Relaxed structures from a DFT study of an adlayer of atomic Br on Si-terminated hexagonal MoSi2(10-11)

They can include metastable forms and reference structures, such as a clean host or a free molecule. Learned potentials proposed many of the starting structures, and made any amorphous part.

A slab (Br12Mo18Si42), relaxed in rev-vdW-DF2 with the first 27 atoms held:
72
Lattice="10.3614 0 0 -1.1248 10.3002 0 0 0 22.5" pbc="T T F"
Si 4.466 0.665 6
Si 9.451 2.389 6.018
Si 7.545 4.098 6
Si 2.169 5.822 6.018
Si 0.262 7.532 6
Si 5.248 9.255 6.018
Si 1.502 1.751 6.596
Si 4.58 5.184 6.596
Si 7.659 8.617 6.596
Si 7.383 1.099 7.139
Mo 5.476 2.832 7.148
Si 0.1 4.532 7.139
Mo 8.555 6.265 7.148
Si 3.179 7.965 7.139
Mo 1.273 9.699 7.148
Mo 9.818 0.487 7.717
Mo 2.536 3.92 7.717
Mo 5.614 7.354 7.717
Si 3.408 1.566 8.296
Mo 8.417 3.292 8.287
Si 6.487 4.999 8.296
Mo 1.134 6.726 8.287
Si -0.796 8.433 8.296
Mo 4.213 10.159 8.287
Si 0.491 2.657 8.839
Si 3.57 6.09 8.839
Si 6.649 9.524 8.839
Si 4.477 3.818 9.323
Si 7.539 7.242 9.33
Si 1.396 0.341 9.365
Si 6.341 2.089 9.398
Si 9.41 5.512 9.393
Si 2.192 8.997 9.436
Si 1.493 4.863 9.971
Si 4.57 8.347 10.036
Si 8.78 1.411 10.082
Mo 2.381 2.532 10.469
Si 7.392 4.254 10.495
Mo 5.34 5.971 10.617
Si 0.002 7.671 10.556
Mo 8.557 9.363 10.553
Si 4.301 0.857 10.68
Mo 2.406 7.097 11.132
Mo 6.736 0.192 11.208
Mo 9.867 3.559 11.219
Mo 5.304 3.141 11.538
Mo 8.27 6.343 11.516
Si 0.41 1.277 11.628
Si 3.253 4.716 11.746
Mo 1.189 9.95 11.678
Si 6.516 8.133 11.78
Si 7.545 2.348 12.086
Si 0.325 5.759 12.099
Si 3.668 9.453 12.485
Si 4.379 7.106 12.742
Si 6.516 5 12.783
Si 1.536 3.585 13.029
Si 8.756 9.89 13.067
Br 1.372 8.082 13.385
Si 2.511 1.437 13.588
Si 7.644 0.049 13.653
Br 8.996 3.051 13.702
Br 4.571 2.562 13.935
Br 9.273 6.338 13.925
Br 6.559 8.176 14.627
Br 3.741 6.215 14.722
Br 3.679 9.675 14.809
Br 6.633 4.848 15.112
Br 1.161 4.346 15.213
Br -0.831 9.426 15.158
Br 7.492 1.134 15.687
Br 2.378 1.349 15.923

A slab (Br12Mo18Si42), relaxed in rev-vdW-DF2 with the first 27 atoms held:
72
Lattice="10.3614 0 0 -1.1248 10.3002 0 0 0 22.5" pbc="T T F"
Si 4.466 0.665 6
Si 9.451 2.389 6.018
Si 7.545 4.098 6
Si 2.169 5.822 6.018
Si 0.262 7.532 6
Si 5.248 9.255 6.018
Si 1.502 1.751 6.596
Si 4.58 5.184 6.596
Si 7.659 8.617 6.596
Si 7.383 1.099 7.139
Mo 5.476 2.832 7.148
Si 0.1 4.532 7.139
Mo 8.555 6.265 7.148
Si 3.179 7.965 7.139
Mo 1.273 9.699 7.148
Mo 9.818 0.487 7.717
Mo 2.536 3.92 7.717
Mo 5.614 7.354 7.717
Si 3.408 1.566 8.296
Mo 8.417 3.292 8.287
Si 6.487 4.999 8.296
Mo 1.134 6.726 8.287
Si -0.796 8.433 8.296
Mo 4.213 10.159 8.287
Si 0.491 2.657 8.839
Si 3.57 6.09 8.839
Si 6.649 9.524 8.839
Si 1.398 0.384 9.323
Si 4.46 3.809 9.33
Si 6.331 2.079 9.392
Si 9.475 5.564 9.436
Si 7.554 7.208 9.365
Si 2.137 8.956 9.398
Si 8.775 1.43 9.972
Si 1.493 4.913 10.037
Si 4.576 8.277 10.082
Si 4.314 0.821 10.495
Mo 8.539 9.399 10.469
Mo 2.26 2.536 10.616
Si 7.285 4.239 10.555
Mo 5.477 5.929 10.553
Si 0.097 7.723 10.682
Mo 9.69 3.665 11.132
Mo 6.789 0.127 11.221
Mo 2.532 7.06 11.209
Mo 5.191 2.91 11.516
Mo 1.101 10.008 11.539
Si 6.568 8.146 11.625
Si 0.175 1.284 11.745
Mo 8.469 6.518 11.679
Si 3.434 4.697 11.782
Si 7.607 2.328 12.099
Si 3.343 9.216 12.085
Si 0.588 6.025 12.489
Si 1.296 3.674 12.74
Si 3.438 1.566 12.782
Si 8.819 0.156 13.028
Si 5.683 6.455 13.07
Br 8.654 4.646 13.383
Si 8.671 8.307 13.585
Si 3.448 6.916 13.652
Br 4.793 9.921 13.703
Br 6.191 2.906 13.926
Br 0.368 9.43 13.936
Br 3.481 4.749 14.631
Br 0.666 2.782 14.72
Br 0.594 6.242 14.812
Br 3.554 1.415 15.112
Br 8.445 0.919 15.212
Br 6.46 5.989 15.16
Br 3.288 8.002 15.683
Br 8.53 8.223 15.92

A slab (Br12Mo18Si42), relaxed in rev-vdW-DF2 with the first 27 atoms held:
72
Lattice="10.3614 0 0 -1.1248 10.3002 0 0 0 22.5" pbc="T T F"
Si 4.466 0.665 6
Si 9.451 2.389 6.018
Si 7.545 4.098 6
Si 2.169 5.822 6.018
Si 0.262 7.532 6
Si 5.248 9.255 6.018
Si 1.502 1.751 6.596
Si 4.58 5.184 6.596
Si 7.659 8.617 6.596
Si 7.383 1.099 7.139
Mo 5.476 2.832 7.148
Si 0.1 4.532 7.139
Mo 8.555 6.265 7.148
Si 3.179 7.965 7.139
Mo 1.273 9.699 7.148
Mo 9.818 0.487 7.717
Mo 2.536 3.92 7.717
Mo 5.614 7.354 7.717
Si 3.408 1.566 8.296
Mo 8.417 3.292 8.287
Si 6.487 4.999 8.296
Mo 1.134 6.726 8.287
Si -0.796 8.433 8.296
Mo 4.213 10.159 8.287
Si 0.491 2.657 8.839
Si 3.57 6.09 8.839
Si 6.649 9.524 8.839
Si 4.492 3.784 9.287
Si 1.432 0.348 9.355
Si 6.334 2.075 9.42
Si 9.41 5.533 9.399
Si 7.543 7.239 9.354
Si 2.17 8.968 9.474
Si 8.72 1.454 10.011
Si 1.452 4.852 10.029
Si 4.532 8.419 10.089
Mo 2.37 2.525 10.462
Si 7.394 4.212 10.515
Mo 5.414 6.001 10.472
Mo 8.542 9.436 10.479
Si 0.034 7.743 10.728
Si 4.269 0.766 10.788
Mo 6.768 0.276 11.239
Mo 9.803 3.529 11.24
Mo 2.508 7.019 11.209
Si 3.405 4.667 11.448
Si 0.358 1.226 11.505
Mo 5.291 3.107 11.518
Mo 8.281 6.379 11.684
Si 6.517 8.183 11.714
Mo 1.097 9.921 11.782
Si 0.263 5.672 12.038
Si 7.634 2.565 12.394
Si 6.33 5.034 12.631
Si 4.631 7.196 12.59
Si 7.647 10.298 12.716
Si 2.974 9.017 13.165
Si 0.42 2.964 13.546
Si 2.277 1.429 13.629
Br 5.916 0.053 13.747
Br 1.845 5.949 13.674
Si 8.048 8.211 13.749
Br 4.162 2.782 13.922
Br 0.01 8.771 13.97
Br 8.738 6.004 14.391
Br 5.175 5.947 14.598
Br 9.603 1.07 14.724
Br 7.27 3.108 14.728
Br 2.939 8.366 15.433
Br 0.483 3.949 15.7
Br 2.382 0.988 15.911
Br 7.246 8.53 15.906

A slab (Br12Mo18Si42), relaxed in rev-vdW-DF2 with the first 27 atoms held:
72
Lattice="10.3614 0 0 -1.1248 10.3002 0 0 0 22.5" pbc="T T F"
Si 4.466 0.665 6
Si 9.451 2.389 6.018
Si 7.545 4.098 6
Si 2.169 5.822 6.018
Si 0.262 7.532 6
Si 5.248 9.255 6.018
Si 1.502 1.751 6.596
Si 4.58 5.184 6.596
Si 7.659 8.617 6.596
Si 7.383 1.099 7.139
Mo 5.476 2.832 7.148
Si 0.1 4.532 7.139
Mo 8.555 6.265 7.148
Si 3.179 7.965 7.139
Mo 1.273 9.699 7.148
Mo 9.818 0.487 7.717
Mo 2.536 3.92 7.717
Mo 5.614 7.354 7.717
Si 3.408 1.566 8.296
Mo 8.417 3.292 8.287
Si 6.487 4.999 8.296
Mo 1.134 6.726 8.287
Si -0.796 8.433 8.296
Mo 4.213 10.159 8.287
Si 0.491 2.657 8.839
Si 3.57 6.09 8.839
Si 6.649 9.524 8.839
Si 1.384 0.388 9.324
Si 4.475 3.785 9.332
Si 6.372 2.073 9.428
Si 9.442 5.561 9.407
Si 7.555 7.224 9.368
Si 2.142 8.964 9.408
Si 1.45 4.903 9.986
Si 4.53 8.316 10.114
Si 8.704 1.527 10.223
Si 4.301 0.807 10.466
Mo 2.349 2.559 10.527
Mo 5.455 5.923 10.539
Mo 8.509 9.44 10.494
Si 7.295 4.159 10.579
Si 0.043 7.729 10.684
Mo 9.799 3.728 11.12
Mo 2.477 7.06 11.126
Mo 6.743 0.167 11.266
Mo 5.138 2.981 11.604
Mo 8.396 6.445 11.647
Si 6.526 8.145 11.618
Mo 1.119 9.989 11.551
Si 0.292 1.304 11.709
Si 3.288 4.756 11.683
Si 3.512 9.299 12.256
Si 0.506 5.955 12.382
Si 1.341 3.562 12.682
Si 3.642 1.298 12.887
Si 6.763 1.95 13.091
Si 5.587 6.323 13.058
Br 8.44 4.226 13.237
Si 6.931 9.875 13.446
Si 3.554 7.368 13.492
Si 8.619 8.135 13.598
Br 0.409 9.175 13.833
Br 4.377 4.158 13.898
Br 9.536 1.177 14.284
Br 0.38 5.959 14.671
Br 1.499 2.986 14.857
Br 3.864 0.748 15.11
Br 6.614 6.071 15.089
Br 6.73 2.442 15.338
Br 5.729 9.416 15.298
Br 3.149 7.327 15.707
Br 8.801 8.248 16.005

A slab (Br13Mo18Si42), relaxed in rev-vdW-DF2 with the first 27 atoms held:
73
Lattice="10.3614 0 0 -1.1248 10.3002 0 0 0 22.5" pbc="T T F"
Si 4.466 0.665 6
Si 9.451 2.389 6.018
Si 7.545 4.098 6
Si 2.169 5.822 6.018
Si 0.262 7.532 6
Si 5.248 9.255 6.018
Si 1.502 1.751 6.596
Si 4.58 5.184 6.596
Si 7.659 8.617 6.596
Si 7.383 1.099 7.139
Mo 5.476 2.832 7.148
Si 0.1 4.532 7.139
Mo 8.555 6.265 7.148
Si 3.179 7.965 7.139
Mo 1.273 9.699 7.148
Mo 9.818 0.487 7.717
Mo 2.536 3.92 7.717
Mo 5.614 7.354 7.717
Si 3.408 1.566 8.296
Mo 8.417 3.292 8.287
Si 6.487 4.999 8.296
Mo 1.134 6.726 8.287
Si -0.796 8.433 8.296
Mo 4.213 10.159 8.287
Si 0.491 2.657 8.839
Si 3.57 6.09 8.839
Si 6.649 9.524 8.839
Si 1.402 0.361 9.335
Si 4.502 3.783 9.3
Si 6.333 2.046 9.438
Si 9.392 5.504 9.389
Si 7.526 7.253 9.377
Si 2.208 9.008 9.395
Si 1.494 4.826 10.007
Si 8.712 1.459 10.077
Si 4.642 8.317 10.066
Mo 2.347 2.546 10.468
Si 7.355 4.177 10.55
Mo 5.421 5.971 10.476
Mo 8.514 9.444 10.517
Si 0.053 7.828 10.567
Si 4.274 0.887 10.682
Mo 2.497 7.061 11.011
Mo 6.769 0.132 11.441
Si 0.342 1.226 11.527
Mo 9.797 3.566 11.519
Si 3.439 4.681 11.51
Mo 5.322 3.098 11.57
Mo 1.128 9.952 11.627
Mo 8.276 6.4 11.671
Si 0.402 5.899 11.892
Si 6.219 7.87 12.081
Si 3.389 9.157 12.067
Si 7.595 2.392 12.487
Si 6.263 5.165 12.653
Si 7.688 10.035 12.866
Br 2.534 5.788 13.464
Si 8.586 8.008 13.514
Si 2.535 1.236 13.588
Si 0.793 2.783 13.607
Br 9.151 4.975 13.659
Br 0.551 8.566 13.764
Br 4.512 10.263 13.833
Br 4.251 2.794 13.953
Br 9.93 0.791 14.733
Br 7.367 2.566 14.846
Si 5.291 7.946 14.759
Br 5.856 5.522 15.038
Br 0.887 3.815 15.698
Br 8.837 7.27 15.738
Br 2.769 0.627 15.831
Br 3.307 7.666 15.922
Br 6.244 9.147 16.474

A slab (Br13Mo18Si42), relaxed in rev-vdW-DF2 with the first 27 atoms held:
73
Lattice="10.3614 0 0 -1.1248 10.3002 0 0 0 22.5" pbc="T T F"
Si 4.466 0.665 6
Si 9.451 2.389 6.018
Si 7.545 4.098 6
Si 2.169 5.822 6.018
Si 0.262 7.532 6
Si 5.248 9.255 6.018
Si 1.502 1.751 6.596
Si 4.58 5.184 6.596
Si 7.659 8.617 6.596
Si 7.383 1.099 7.139
Mo 5.476 2.832 7.148
Si 0.1 4.532 7.139
Mo 8.555 6.265 7.148
Si 3.179 7.965 7.139
Mo 1.273 9.699 7.148
Mo 9.818 0.487 7.717
Mo 2.536 3.92 7.717
Mo 5.614 7.354 7.717
Si 3.408 1.566 8.296
Mo 8.417 3.292 8.287
Si 6.487 4.999 8.296
Mo 1.134 6.726 8.287
Si -0.796 8.433 8.296
Mo 4.213 10.159 8.287
Si 0.491 2.657 8.839
Si 3.57 6.09 8.839
Si 6.649 9.524 8.839
Si 1.409 0.359 9.333
Si 4.485 3.784 9.322
Si 7.556 7.231 9.342
Si 6.379 2.098 9.423
Si 9.436 5.541 9.392
Si 2.164 8.975 9.445
Si 4.532 8.334 10.002
Si 8.728 1.471 10.059
Si 1.46 4.895 10.063
Mo 5.442 5.972 10.417
Mo 2.379 2.548 10.479
Mo 8.511 9.428 10.521
Si 7.336 4.292 10.626
Si 4.296 0.853 10.659
Si 0.058 7.734 10.653
Mo 6.746 0.165 11.106
Mo 9.806 3.606 11.165
Mo 2.544 7.041 11.237
Si 0.352 1.294 11.589
Mo 5.3 3.111 11.621
Si 3.399 4.676 11.561
Mo 8.343 6.511 11.62
Si 6.364 8.049 11.617
Mo 1.081 9.967 11.635
Si 0.24 5.739 12.144
Si 7.624 2.599 12.4
Si 3.483 9.327 12.358
Si 4.633 6.971 12.714
Br 7.434 10.262 13.114
Si 0.747 3.149 13.254
Si 2.374 1.46 13.47
Si 5.273 4.88 13.457
Si 8.488 8.006 13.561
Br 4.639 1.94 13.808
Br 1.77 6.318 13.77
Br 0.184 9.055 13.933
Br 7.563 5.492 14.006
Br 3.918 8.969 14.689
Br 7.624 2.373 14.762
Br 0.265 3.859 15.363
Br 4.454 4.649 15.588
Br 2.353 1.104 15.793
Si 8.128 8.165 15.985
Br 8.242 10.275 16.668
Br -0.487 7.074 16.872
Br 6.295 7.335 16.907

A slab (Br13Mo18Si42), relaxed in rev-vdW-DF2 with the first 27 atoms held:
73
Lattice="10.3614 0 0 -1.1248 10.3002 0 0 0 22.5" pbc="T T F"
Si 4.466 0.665 6
Si 9.451 2.389 6.018
Si 7.545 4.098 6
Si 2.169 5.822 6.018
Si 0.262 7.532 6
Si 5.248 9.255 6.018
Si 1.502 1.751 6.596
Si 4.58 5.184 6.596
Si 7.659 8.617 6.596
Si 7.383 1.099 7.139
Mo 5.476 2.832 7.148
Si 0.1 4.532 7.139
Mo 8.555 6.265 7.148
Si 3.179 7.965 7.139
Mo 1.273 9.699 7.148
Mo 9.818 0.487 7.717
Mo 2.536 3.92 7.717
Mo 5.614 7.354 7.717
Si 3.408 1.566 8.296
Mo 8.417 3.292 8.287
Si 6.487 4.999 8.296
Mo 1.134 6.726 8.287
Si -0.796 8.433 8.296
Mo 4.213 10.159 8.287
Si 0.491 2.657 8.839
Si 3.57 6.09 8.839
Si 6.649 9.524 8.839
Si 4.476 3.813 9.336
Si 7.535 7.25 9.334
Si 1.407 0.351 9.352
Si 6.32 2.066 9.411
Si 9.408 5.524 9.404
Si 2.186 8.989 9.411
Si 1.478 4.873 9.981
Si 8.752 1.454 10.062
Si 4.564 8.345 10.055
Mo 2.381 2.556 10.46
Si 7.378 4.261 10.51
Mo 8.524 9.415 10.463
Mo 5.343 5.961 10.612
Si -0.007 7.707 10.594
Si 4.289 0.886 10.67
Mo 2.41 7.118 11.141
Mo 9.856 3.551 11.248
Mo 6.814 0.135 11.494
Si 0.416 1.226 11.591
Mo 5.298 3.098 11.563
Mo 8.257 6.365 11.551
Mo 1.2 9.941 11.642
Si 3.264 4.706 11.733
Si 6.434 8.009 11.835
Si 0.303 5.791 12.149
Si 7.561 2.378 12.154
Si 3.558 9.261 12.259
Si 7.835 9.986 12.689
Si 6.507 4.982 12.808
Si 4.316 7.013 12.838
Si 1.517 3.55 12.983
Si 2.428 1.381 13.517
Br 1.286 8.16 13.487
Br 9.003 3.044 13.765
Br 4.483 2.512 13.973
Br 9.206 6.436 13.962
Si 5.463 10.132 14.287
Br 8.927 9.949 14.59
Br 3.642 6.21 14.8
Br 1.164 4.341 15.13
Br 6.571 4.849 15.109
Br 6.383 8.149 15.066
Br 3.493 9.64 15.292
Br 2.043 1.201 15.79
Br 7.274 1.315 15.886
Br 0.529 7.865 16.518

A slab (Br13Mo18Si42), relaxed in rev-vdW-DF2 with the first 27 atoms held:
73
Lattice="10.3614 0 0 -1.1248 10.3002 0 0 0 22.5" pbc="T T F"
Si 4.466 0.665 6
Si 9.451 2.389 6.018
Si 7.545 4.098 6
Si 2.169 5.822 6.018
Si 0.262 7.532 6
Si 5.248 9.255 6.018
Si 1.502 1.751 6.596
Si 4.58 5.184 6.596
Si 7.659 8.617 6.596
Si 7.383 1.099 7.139
Mo 5.476 2.832 7.148
Si 0.1 4.532 7.139
Mo 8.555 6.265 7.148
Si 3.179 7.965 7.139
Mo 1.273 9.699 7.148
Mo 9.818 0.487 7.717
Mo 2.536 3.92 7.717
Mo 5.614 7.354 7.717
Si 3.408 1.566 8.296
Mo 8.417 3.292 8.287
Si 6.487 4.999 8.296
Mo 1.134 6.726 8.287
Si -0.796 8.433 8.296
Mo 4.213 10.159 8.287
Si 0.491 2.657 8.839
Si 3.57 6.09 8.839
Si 6.649 9.524 8.839
Si 1.402 0.361 9.335
Si 4.502 3.783 9.3
Si 6.333 2.046 9.439
Si 9.392 5.504 9.389
Si 7.527 7.253 9.377
Si 2.207 9.008 9.395
Si 1.494 4.826 10.007
Si 8.712 1.459 10.076
Si 4.642 8.317 10.066
Mo 2.347 2.546 10.468
Si 7.355 4.177 10.55
Mo 5.421 5.971 10.476
Mo 8.515 9.445 10.516
Si 0.053 7.828 10.567
Si 4.274 0.887 10.682
Mo 2.498 7.06 11.01
Mo 6.768 0.131 11.441
Si 0.342 1.226 11.527
Mo 9.796 3.565 11.519
Si 3.438 4.681 11.51
Mo 5.323 3.098 11.57
Mo 1.127 9.952 11.628
Mo 8.276 6.402 11.67
Si 0.401 5.898 11.893
Si 6.217 7.869 12.083
Si 3.388 9.157 12.067
Si 7.594 2.391 12.487
Si 6.262 5.163 12.652
Si 7.688 10.032 12.865
Br 2.533 5.789 13.465
Si 8.584 8.006 13.518
Si 2.534 1.237 13.588
Si 0.791 2.783 13.607
Br 9.141 4.969 13.659
Br 0.548 8.569 13.766
Br 4.511 10.261 13.833
Br 4.252 2.794 13.953
Br 9.929 0.79 14.732
Br 7.366 2.56 14.848
Si 5.29 7.943 14.758
Br 5.856 5.521 15.039
Br 0.886 3.815 15.699
Br 8.839 7.263 15.739
Br 2.768 0.629 15.831
Br 3.307 7.665 15.922
Br 6.248 9.141 16.471

A slab (Br13Mo18Si42), relaxed in rev-vdW-DF2 with the first 27 atoms held:
73
Lattice="10.3614 0 0 -1.1248 10.3002 0 0 0 22.5" pbc="T T F"
Si 4.466 0.665 6
Si 9.451 2.389 6.018
Si 7.545 4.098 6
Si 2.169 5.822 6.018
Si 0.262 7.532 6
Si 5.248 9.255 6.018
Si 1.502 1.751 6.596
Si 4.58 5.184 6.596
Si 7.659 8.617 6.596
Si 7.383 1.099 7.139
Mo 5.476 2.832 7.148
Si 0.1 4.532 7.139
Mo 8.555 6.265 7.148
Si 3.179 7.965 7.139
Mo 1.273 9.699 7.148
Mo 9.818 0.487 7.717
Mo 2.536 3.92 7.717
Mo 5.614 7.354 7.717
Si 3.408 1.566 8.296
Mo 8.417 3.292 8.287
Si 6.487 4.999 8.296
Mo 1.134 6.726 8.287
Si -0.796 8.433 8.296
Mo 4.213 10.159 8.287
Si 0.491 2.657 8.839
Si 3.57 6.09 8.839
Si 6.649 9.524 8.839
Si 1.417 0.359 9.339
Si 4.496 3.793 9.303
Si 7.558 7.234 9.346
Si 6.352 2.098 9.425
Si 9.412 5.538 9.396
Si 2.18 9.011 9.43
Si 8.717 1.477 10.034
Si 1.415 4.88 10.06
Si 4.529 8.341 10.097
Mo 2.371 2.562 10.454
Mo 5.448 5.984 10.53
Mo 8.524 9.451 10.479
Si 7.358 4.223 10.641
Si 4.258 0.84 10.742
Si 0.049 7.75 10.658
Mo 2.478 7.086 11.036
Mo 6.753 0.171 11.132
Mo 9.801 3.557 11.213
Si 0.317 1.236 11.527
Si 3.408 4.732 11.461
Mo 5.257 3.081 11.574
Mo 8.366 6.518 11.616
Si 6.425 8.109 11.663
Mo 1.084 9.962 11.655
Si 0.286 5.751 12.101
Si 3.439 9.226 12.281
Si 7.527 2.416 12.514
Si 7.523 10.235 12.769
Si 5.67 5.138 12.931
Si 8.47 8.22 13.441
Si 0.47 3.071 13.49
Br 2.1 6.094 13.538
Si 2.285 1.434 13.581
Br 4.388 2.302 13.876
Br 7.808 5.346 13.858
Br 0.373 8.77 13.913
Br 4.181 9.079 14.491
Br 9.832 0.962 14.607
Br 7.204 2.447 14.899
Br 4.785 5.543 15.007
Br 0.259 4.183 15.492
Br 7.896 8.059 15.673
Br 2.384 1.017 15.883
Br 1.67 7.539 17.27
Si 3.891 8.118 17.258
Br 3.907 10.162 18.27

A slab (Br13Mo18Si42), relaxed in rev-vdW-DF2 with the first 27 atoms held:
73
Lattice="10.3614 0 0 -1.1248 10.3002 0 0 0 22.5" pbc="T T F"
Si 4.466 0.665 6
Si 9.451 2.389 6.018
Si 7.545 4.098 6
Si 2.169 5.822 6.018
Si 0.262 7.532 6
Si 5.248 9.255 6.018
Si 1.502 1.751 6.596
Si 4.58 5.184 6.596
Si 7.659 8.617 6.596
Si 7.383 1.099 7.139
Mo 5.476 2.832 7.148
Si 0.1 4.532 7.139
Mo 8.555 6.265 7.148
Si 3.179 7.965 7.139
Mo 1.273 9.699 7.148
Mo 9.818 0.487 7.717
Mo 2.536 3.92 7.717
Mo 5.614 7.354 7.717
Si 3.408 1.566 8.296
Mo 8.417 3.292 8.287
Si 6.487 4.999 8.296
Mo 1.134 6.726 8.287
Si -0.796 8.433 8.296
Mo 4.213 10.159 8.287
Si 0.491 2.657 8.839
Si 3.57 6.09 8.839
Si 6.649 9.524 8.839
Si 4.484 3.801 9.319
Si 7.551 7.217 9.335
Si 1.392 0.341 9.364
Si 6.381 2.117 9.433
Si 9.391 5.515 9.414
Si 2.161 8.942 9.414
Si 1.481 4.886 9.979
Si 8.701 1.496 10.087
Si 4.536 8.316 10.065
Si 4.308 0.83 10.484
Mo 5.412 5.97 10.481
Mo 8.521 9.399 10.538
Mo 2.34 2.543 10.58
Si -0.002 7.679 10.608
Si 7.299 4.207 10.759
Mo 6.767 0.138 11.13
Mo 9.805 3.656 11.1
Mo 2.482 7.186 11.318
Si 0.33 1.355 11.529
Si 6.483 8.111 11.536
Mo 5.181 2.98 11.557
Si 3.344 4.764 11.717
Mo 8.249 6.426 11.669
Mo 1.165 9.954 11.663
Si 0.376 5.736 12.162
Si 3.636 9.429 12.3
Si 3.485 1.56 12.847
Si 1.469 3.654 12.832
Si 7.499 9.99 12.853
Si 6.868 1.689 13.058
Br 8.631 3.176 13.36
Si 0.429 0.186 13.513
Si 4.046 7.012 13.527
Br 1.237 8.2 13.463
Si 6.386 6.319 13.724
Br 5.325 4.075 13.887
Br 9.432 6.199 14.087
Br 7.14 8.647 14.737
Br 3.969 9.118 14.756
Br 0.913 3.374 15.011
Br 3.57 1.607 15.102
Br 6.941 1.477 15.333
Br 2.992 6.02 15.305
Br -0.373 10.124 15.729
Br 6.744 5.837 16.035
Br 3.988 9.483 17.522

A slab (Mo18Si42), relaxed in rev-vdW-DF2 with the first 27 atoms held:
60
Lattice="10.3614 0 0 -1.1248 10.3002 0 0 0 22.5" pbc="T T F"
Si 4.466 0.665 6
Si 9.451 2.389 6.018
Si 7.545 4.098 6
Si 2.169 5.822 6.018
Si 0.262 7.532 6
Si 5.248 9.255 6.018
Si 1.502 1.751 6.596
Si 4.58 5.184 6.596
Si 7.659 8.617 6.596
Si 7.383 1.099 7.139
Mo 5.476 2.832 7.148
Si 0.1 4.532 7.139
Mo 8.555 6.265 7.148
Si 3.179 7.965 7.139
Mo 1.273 9.699 7.148
Mo 9.818 0.487 7.717
Mo 2.536 3.92 7.717
Mo 5.614 7.354 7.717
Si 3.408 1.566 8.296
Mo 8.417 3.292 8.287
Si 6.487 4.999 8.296
Mo 1.134 6.726 8.287
Si -0.796 8.433 8.296
Mo 4.213 10.159 8.287
Si 0.491 2.657 8.839
Si 3.57 6.09 8.839
Si 6.649 9.524 8.839
Si 1.392 0.373 9.373
Si 6.364 2.105 9.431
Si 4.47 3.806 9.373
Si 9.443 5.538 9.43
Si 7.549 7.24 9.373
Si 2.16 8.971 9.431
Si 8.768 1.481 10.085
Si 1.486 4.914 10.084
Si 4.565 8.348 10.084
Mo 2.342 2.558 10.477
Mo 5.421 5.992 10.477
Mo 8.5 9.425 10.478
Si 4.274 0.841 10.59
Si 7.353 4.274 10.59
Si 0.071 7.708 10.59
Mo 6.703 0.191 11.18
Mo 9.782 3.626 11.18
Mo 2.5 7.058 11.181
Mo 5.259 3.054 11.614
Mo 8.338 6.487 11.614
Mo 1.055 9.921 11.615
Si 0.316 1.281 11.831
Si 3.398 4.715 11.829
Si 6.474 8.147 11.832
Si 7.659 2.406 12.232
Si 0.377 5.84 12.232
Si 3.455 9.274 12.231
Si 8.777 0.019 12.827
Si 3.227 1.74 12.825
Si 1.492 3.452 12.825
Si 6.306 5.172 12.825
Si 4.574 6.886 12.827
Si 9.384 8.604 12.824
